Relaxed point defects in La3Ag3Bi4 (I-43d)

Each is one defect in a periodic cell, named by the atoms that it adds and removes. Nearby atoms may have rearranged, and its site needn't be the most stable one. Unless it was free, the lattice is the bulk crystal's, which may come from another functional.

One Bi vacancy (Ag18Bi23La18), relaxed in r2SCAN:
59
Lattice="0 -10.416 0 0 0 10.416 -15.624 15.624 -15.624" pbc="T T T"
La -15.508 13.012 -14.372
Ag -14.301 10.384 -13.027
Bi -14.72 4.326 -11.35
Ag -12.994 6.452 -10.434
La -13.009 11.669 -10.428
Bi -11.278 4.305 -9.534
La -10.423 7.792 -9.105
Ag -15.598 13 -9.141
Bi -13.845 8.649 -8.7
La -14.237 5.148 -7.796
Ag -9.151 5.209 -7.759
Ag -11.705 10.445 -7.83
Bi -6.939 3.473 -6.923
Bi -13.863 12.212 -6.922
Ag -15.541 7.756 -6.505
La -10.559 2.673 -6.391
Bi -9.55 9.544 -6.085
Bi -11.452 5.98 -5.983
La -12.991 9.163 -5.267
Ag -7.849 1.305 -5.226
La -7.794 6.504 -5.207
Ag -14.839 6.031 -4.478
Bi -6.075 -0.866 -4.337
La -5.207 2.59 -3.902
Ag -10.414 7.772 -3.947
Bi -12.173 1.785 -3.484
Bi -8.664 3.459 -3.453
La -11.689 5.09 -2.663
La -9.146 -0.029 -2.621
Ag -3.878 -0.02 -2.611
Ag -6.492 5.208 -2.587
Bi -12.197 8.576 -1.804
Bi -8.693 6.916 -1.739
La -5.174 -2.615 -1.284
Ag -10.397 2.555 -1.281
Bi -4.303 -6.085 -0.868
Bi -6.06 0.864 -0.877
Ag -2.539 -3.919 0.007
Ag -7.806 -1.322 -0.014
La -2.566 1.308 -0.016
La -7.812 3.91 0.028
Bi -0.817 -6.137 0.867
Bi -9.515 0.854 0.886
Ag -5.19 2.6 1.308
Bi -3.424 -1.732 1.721
Bi -6.935 6.933 1.742
Ag -1.19 0.015 2.522
La -3.892 -5.209 2.607
La -6.502 0.001 2.602
Bi -3.431 1.72 3.465
Ag -5.182 -2.598 3.903
La -0.012 -7.83 3.981
Bi -0.859 -4.347 4.307
Ag -2.607 -6.509 5.224
La -2.564 -1.284 5.183
Bi -4.312 -4.322 6.096
Bi -1.7 -8.7 6.944
La -1.224 -5.224 7.81
Bi -1.674 -1.729 8.688
